Relaxed crystal structures

CrNi3Cu2Al4 (P4/mmm), relaxed in r2SCAN:
{"group": "P4/mmm", "cell": {"a": 2.86, "c": 15}, "sites": [["Cr", "1a", 0, 0, 0], ["Cu", "2h", 0.5, 0.5, 0.1141], ["Al", "2g", 0, 0, 0.2139], ["Ni", "2h", 0.5, 0.5, 0.3082], ["Al", "2g", 0, 0, 0.4045], ["Ni", "1d", 0.5, 0.5, 0.5]]}
